Relaxed structures from a DFT study of the fcc Rh(111) / 7 atomic planes of hcp Ti(0001) / fcc Rh(111) junction

They can include metastable forms and reference structures, such as a clean host or a free molecule. Learned potentials proposed many of the starting structures, and made any amorphous part.

One of the parted halves (Rh80Ti91), relaxed in r2SCAN with the first 32 atoms held:
171
Lattice="10.6948 0 0 -5.3474 9.262 0 0 0 49" pbc="T T F"
Rh 0 1.544 6.5
Rh 2.674 1.544 6.5
Rh 5.347 1.544 6.5
Rh 8.021 1.544 6.5
Rh -1.337 3.859 6.5
Rh 1.337 3.859 6.5
Rh 4.011 3.859 6.5
Rh 6.684 3.859 6.5
Rh -2.674 6.175 6.5
Rh 0 6.175 6.5
Rh 2.674 6.175 6.5
Rh 5.347 6.175 6.5
Rh -4.011 8.49 6.5
Rh -1.337 8.49 6.5
Rh 1.337 8.49 6.5
Rh 4.011 8.49 6.5
Rh 1.337 0.772 8.701
Rh 4.011 0.772 8.701
Rh 6.684 0.772 8.701
Rh 9.358 0.772 8.701
Rh 0 3.087 8.701
Rh 2.674 3.087 8.701
Rh 5.347 3.087 8.701
Rh 8.021 3.087 8.701
Rh -1.337 5.403 8.701
Rh 1.337 5.403 8.701
Rh 4.011 5.403 8.701
Rh 6.684 5.403 8.701
Rh -2.674 7.718 8.701
Rh 0 7.718 8.701
Rh 2.674 7.718 8.701
Rh 5.347 7.718 8.701
Rh 0.007 0.006 10.875
Rh 8.02 0.005 10.861
Rh 1.334 2.315 10.878
Rh 3.998 2.32 10.875
Rh 6.669 2.318 10.868
Rh 9.351 2.314 10.873
Rh -0.001 4.62 10.875
Rh 2.672 4.636 10.873
Rh 5.342 4.636 10.874
Rh 8.016 4.624 10.874
Rh -4.006 6.946 10.874
Rh -1.335 6.933 10.868
Rh 1.34 6.943 10.861
Rh 4.018 6.956 10.869
Rh -2.672 9.258 10.873
Rh -0.007 9.26 10.861
Rh 1.335 8.491 13.02
Rh 2.667 1.535 13.086
Rh -0.006 1.554 13.086
Rh 5.312 1.556 13.055
Rh 7.986 1.554 13.058
Rh -1.36 3.848 13.084
Rh 1.346 3.861 13.086
Rh 4.008 3.885 13.084
Rh 6.661 3.869 13.08
Rh 0.004 6.14 13.056
Rh -2.672 6.152 13.079
Rh 2.697 6.199 13.059
Rh 5.364 6.189 13.08
Rh -3.991 8.478 13.084
Rh -1.331 8.457 13.057
Rh 4.037 8.514 13.056
Rh 6.597 0.749 15.25
Rh 0.067 7.656 15.25
Rh 3.958 0.701 15.343
Rh 9.323 0.855 15.342
Rh 1.425 5.394 15.343
Rh 2.698 7.809 15.254
Rh 1.323 0.802 15.384
Rh 0.033 3.086 15.382
Rh 2.655 3.061 15.382
Rh 5.262 3.086 15.375
Rh 7.932 3.06 15.372
Rh -1.292 5.331 15.377
Rh 6.684 5.404 15.402
Rh 4.031 5.495 15.373
Rh -2.604 7.656 15.372
Rh 5.39 7.793 15.378
Ti 9.988 0.072 17.448
Ti 7.24 0.917 17.434
Ti 4.297 1.662 17.448
Ti -1.483 3.071 17.423
Ti 6.349 3.756 17.449
Ti 3.402 4.375 17.422
Ti 0.42 5.201 17.449
Ti 2.525 7.16 17.436
Ti -0.409 8.12 17.434
Ti -3.257 8.753 17.424
Ti 1.335 2.311 17.497
Ti -2.421 5.933 17.451
Ti 5.426 6.512 17.453
Ti 8.777 1.394 19.745
Ti 5.88 2.057 19.717
Ti 7.939 4.218 19.712
Ti 5.033 4.901 19.711
Ti 2.168 5.59 19.746
Ti -0.714 6.376 19.716
Ti -3.617 7.078 19.713
Ti 4.189 7.767 19.718
Ti 1.336 8.487 19.688
Ti -1.588 9.216 19.746
Ti 0.906 0.637 19.752
Ti 3.001 2.778 19.752
Ti 0.1 3.522 19.752
Ti 7.101 0.881 22.038
Ti 6.277 3.735 22.047
Ti -2.363 5.879 22.047
Ti 5.445 6.585 22.048
Ti 2.562 7.298 22.04
Ti -0.306 8.021 22.039
Ti 9.976 0.17 22.058
Ti 4.222 1.604 22.057
Ti 1.337 2.312 22.061
Ti -1.541 3.023 22.063
Ti 3.391 4.45 22.063
Ti 0.51 5.165 22.057
Ti -3.188 8.728 22.064
Ti 5.868 2.078 24.343
Ti 7.917 4.22 24.343
Ti 5.042 4.922 24.344
Ti -0.723 6.357 24.343
Ti -3.604 7.062 24.341
Ti 4.213 7.772 24.343
Ti 1.335 8.49 24.342
Ti 0.921 0.656 24.355
Ti 8.736 1.36 24.354
Ti 2.98 2.785 24.353
Ti 0.108 3.503 24.353
Ti 2.159 5.644 24.354
Ti -1.538 9.198 24.354
Ti 9.975 0.173 26.628
Ti 7.095 0.888 26.628
Ti 4.22 1.602 26.627
Ti 1.34 2.315 26.634
Ti -1.539 3.024 26.627
Ti 6.276 3.737 26.626
Ti 3.395 4.451 26.628
Ti 0.513 5.164 26.628
Ti -2.365 5.878 26.625
Ti 5.453 6.589 26.626
Ti 2.574 7.303 26.627
Ti -0.303 8.011 26.627
Ti -3.184 8.723 26.628
Ti 0.929 0.65 28.999
Ti 8.743 1.368 29.001
Ti 5.859 2.074 29.002
Ti 2.989 2.788 29.003
Ti 0.103 3.501 29.005
Ti 7.925 4.211 28.997
Ti 5.042 4.932 28.997
Ti 2.159 5.638 29
Ti -0.72 6.352 28.998
Ti -3.598 7.062 29.002
Ti 4.22 7.773 29.001
Ti 1.345 8.487 28.999
Ti -1.54 9.204 29
Ti 9.977 0.178 31.14
Ti 7.097 0.89 31.142
Ti 1.34 2.312 31.143
Ti -1.543 3.028 31.149
Ti 6.275 3.741 31.138
Ti 3.397 4.454 31.141
Ti 0.514 5.167 31.145
Ti -2.363 5.873 31.142
Ti 5.453 6.589 31.148
Ti 2.574 7.3 31.145
Ti -0.305 8.015 31.14
Ti -3.186 8.728 31.143
Ti 4.216 1.6 31.151

One of the parted halves (Rh80Ti91, net moment 17.3 μB), relaxed in r2SCAN with the first 32 atoms held:
171
Lattice="10.6948 0 0 -5.3474 9.262 0 0 0 49" pbc="T T F"
Rh 0 1.544 6.5
Rh 2.674 1.544 6.5
Rh 5.347 1.544 6.5
Rh 8.021 1.544 6.5
Rh -1.337 3.859 6.5
Rh 1.337 3.859 6.5
Rh 4.011 3.859 6.5
Rh 6.684 3.859 6.5
Rh -2.674 6.175 6.5
Rh 0 6.175 6.5
Rh 2.674 6.175 6.5
Rh 5.347 6.175 6.5
Rh -4.011 8.49 6.5
Rh -1.337 8.49 6.5
Rh 1.337 8.49 6.5
Rh 4.011 8.49 6.5
Rh 1.337 0.772 8.701
Rh 4.011 0.772 8.701
Rh 6.684 0.772 8.701
Rh 9.358 0.772 8.701
Rh 0 3.087 8.701
Rh 2.674 3.087 8.701
Rh 5.347 3.087 8.701
Rh 8.021 3.087 8.701
Rh -1.337 5.403 8.701
Rh 1.337 5.403 8.701
Rh 4.011 5.403 8.701
Rh 6.684 5.403 8.701
Rh -2.674 7.718 8.701
Rh 0 7.718 8.701
Rh 2.674 7.718 8.701
Rh 5.347 7.718 8.701
Rh 0.007 0.007 10.874
Rh 8.019 0.005 10.861
Rh 1.334 2.315 10.879
Rh 3.998 2.32 10.877
Rh 6.668 2.319 10.869
Rh 9.35 2.314 10.873
Rh -0.002 4.62 10.876
Rh 2.672 4.635 10.875
Rh 5.341 4.637 10.875
Rh 8.015 4.625 10.875
Rh -4.006 6.948 10.875
Rh -1.335 6.934 10.87
Rh 1.339 6.941 10.862
Rh 4.017 6.956 10.869
Rh -2.672 9.259 10.875
Rh -0.007 9.259 10.862
Rh 1.333 8.487 13.021
Rh 2.666 1.535 13.088
Rh -0.009 1.556 13.086
Rh 5.312 1.555 13.058
Rh 7.984 1.555 13.055
Rh -1.363 3.849 13.084
Rh 1.342 3.86 13.087
Rh 4.008 3.884 13.087
Rh 6.66 3.871 13.08
Rh 0 6.14 13.06
Rh -2.674 6.155 13.081
Rh 2.694 6.197 13.058
Rh 5.363 6.192 13.08
Rh -3.991 8.482 13.084
Rh -1.331 8.457 13.063
Rh 4.036 8.516 13.052
Rh 6.6 0.741 15.244
Rh 2.701 7.801 15.24
Rh 9.315 0.856 15.34
Rh 1.426 5.389 15.343
Rh 0.069 7.649 15.272
Rh 3.961 0.707 15.35
Rh 1.321 0.81 15.383
Rh 0.025 3.09 15.384
Rh 2.654 3.064 15.386
Rh 5.26 3.08 15.377
Rh 7.921 3.062 15.368
Rh -1.307 5.332 15.382
Rh 6.678 5.413 15.402
Rh 4.029 5.493 15.376
Rh -2.608 7.665 15.378
Rh 5.385 7.802 15.375
Ti 7.195 0.98 17.436
Ti -1.519 3.118 17.422
Ti 6.308 3.805 17.447
Ti 3.357 4.421 17.43
Ti 0.379 5.258 17.441
Ti 2.474 7.217 17.433
Ti -0.448 8.17 17.438
Ti -3.294 8.792 17.423
Ti 9.955 0.117 17.453
Ti 4.244 1.704 17.457
Ti 1.296 2.36 17.498
Ti -2.455 5.976 17.455
Ti 5.385 6.555 17.453
Ti 8.734 1.444 19.746
Ti 5.834 2.109 19.719
Ti 7.895 4.265 19.712
Ti 4.991 4.951 19.717
Ti 2.122 5.641 19.744
Ti -0.756 6.427 19.718
Ti -3.663 7.128 19.713
Ti 4.144 7.815 19.72
Ti 1.291 8.54 19.69
Ti 3.716 0 19.75
Ti 0.866 0.689 19.753
Ti 2.955 2.827 19.756
Ti 0.056 3.575 19.751
Ti 7.054 0.933 22.039
Ti 6.23 3.785 22.049
Ti -2.411 5.931 22.048
Ti 5.398 6.637 22.049
Ti 2.514 7.349 22.039
Ti -0.352 8.071 22.043
Ti 9.928 0.22 22.057
Ti 4.174 1.655 22.059
Ti 1.289 2.363 22.063
Ti -1.587 3.075 22.064
Ti 3.344 4.502 22.064
Ti 0.463 5.216 22.058
Ti -3.235 8.777 22.065
Ti 5.818 2.128 24.346
Ti 7.869 4.271 24.345
Ti 4.993 4.975 24.346
Ti -0.773 6.407 24.346
Ti -3.654 7.113 24.345
Ti 4.164 7.823 24.346
Ti 1.287 8.541 24.344
Ti 0.871 0.707 24.356
Ti 8.686 1.413 24.356
Ti 2.931 2.837 24.356
Ti 0.058 3.555 24.357
Ti 2.11 5.696 24.356
Ti -1.588 9.251 24.357
Ti 9.925 0.225 26.631
Ti 7.043 0.939 26.63
Ti 4.169 1.654 26.631
Ti 1.288 2.364 26.636
Ti -1.593 3.077 26.629
Ti 6.224 3.789 26.628
Ti 3.344 4.503 26.63
Ti 0.463 5.216 26.631
Ti -2.415 5.928 26.628
Ti 5.4 6.639 26.628
Ti 2.522 7.355 26.629
Ti -0.356 8.063 26.63
Ti -3.237 8.776 26.63
Ti 0.875 0.702 29.018
Ti 8.691 1.417 29.015
Ti 5.81 2.129 29.016
Ti 2.932 2.844 29.018
Ti 0.049 3.554 29.017
Ti 7.866 4.265 29.014
Ti 4.987 4.979 29.015
Ti 2.108 5.69 29.016
Ti -0.772 6.404 29.016
Ti -3.65 7.116 29.015
Ti 4.164 7.828 29.016
Ti 1.285 8.54 29.015
Ti -1.595 9.255 29.015
Ti 9.924 0.228 31.198
Ti 7.046 0.941 31.196
Ti 4.165 1.653 31.198
Ti 1.286 2.366 31.198
Ti -1.595 3.079 31.199
Ti 6.221 3.791 31.197
Ti 3.343 4.505 31.199
Ti 0.464 5.216 31.198
Ti -2.416 5.927 31.197
Ti 5.4 6.641 31.197
Ti 2.52 7.352 31.197
Ti -0.36 8.066 31.196
Ti -3.238 8.777 31.199

One of the parted halves (Rh80), relaxed in r2SCAN with the first 32 atoms held:
80
Lattice="10.6948 0 0 -5.3474 9.262 0 0 0 49" pbc="T T F"
Rh 0.404 1.674 39.993
Rh 3.078 1.674 39.993
Rh 5.752 1.674 39.993
Rh 8.426 1.674 39.993
Rh -0.932 3.99 39.993
Rh 1.741 3.99 39.993
Rh 4.415 3.99 39.993
Rh 7.089 3.99 39.993
Rh -2.269 6.305 39.993
Rh 0.404 6.305 39.993
Rh 3.078 6.305 39.993
Rh 5.752 6.305 39.993
Rh -3.606 8.621 39.993
Rh -0.932 8.621 39.993
Rh 1.741 8.621 39.993
Rh 4.415 8.621 39.993
Rh 0.404 0.131 42.193
Rh 3.078 0.131 42.193
Rh 5.752 0.131 42.193
Rh 8.426 0.131 42.193
Rh -0.932 2.446 42.193
Rh 1.741 2.446 42.193
Rh 4.415 2.446 42.193
Rh 7.089 2.446 42.193
Rh -2.269 4.762 42.193
Rh 0.404 4.762 42.193
Rh 3.078 4.762 42.193
Rh 5.752 4.762 42.193
Rh -3.606 7.077 42.193
Rh -0.932 7.077 42.193
Rh 1.741 7.077 42.193
Rh 4.415 7.077 42.193
Rh 0.407 1.674 33.446
Rh 3.081 1.674 33.446
Rh 5.754 1.674 33.446
Rh 8.428 1.674 33.446
Rh -0.93 3.99 33.446
Rh 1.744 3.99 33.447
Rh 4.417 3.99 33.446
Rh 7.091 3.99 33.446
Rh -2.267 6.305 33.446
Rh 0.407 6.305 33.446
Rh 3.081 6.305 33.447
Rh 5.754 6.305 33.446
Rh -3.604 8.621 33.446
Rh -0.93 8.621 33.446
Rh 1.744 8.621 33.446
Rh 4.417 8.621 33.447
Rh 0.404 0.131 35.607
Rh 3.077 0.131 35.607
Rh 5.751 0.131 35.607
Rh 8.425 0.131 35.607
Rh -0.933 2.447 35.607
Rh 1.74 2.447 35.607
Rh 4.414 2.447 35.607
Rh 7.088 2.447 35.607
Rh -2.27 4.762 35.607
Rh 0.404 4.762 35.607
Rh 3.077 4.762 35.607
Rh 5.751 4.762 35.607
Rh -3.607 7.078 35.607
Rh -0.933 7.078 35.606
Rh 1.74 7.078 35.607
Rh 4.414 7.078 35.607
Rh 1.741 0.903 37.803
Rh 4.415 0.903 37.803
Rh 7.088 0.903 37.802
Rh 9.762 0.903 37.803
Rh 0.404 3.218 37.803
Rh 3.078 3.218 37.803
Rh 5.751 3.218 37.803
Rh 8.425 3.218 37.802
Rh -0.933 5.534 37.802
Rh 1.741 5.534 37.803
Rh 4.415 5.534 37.803
Rh 7.088 5.534 37.802
Rh -2.27 7.849 37.802
Rh 0.404 7.849 37.802
Rh 3.078 7.849 37.803
Rh 5.751 7.849 37.803
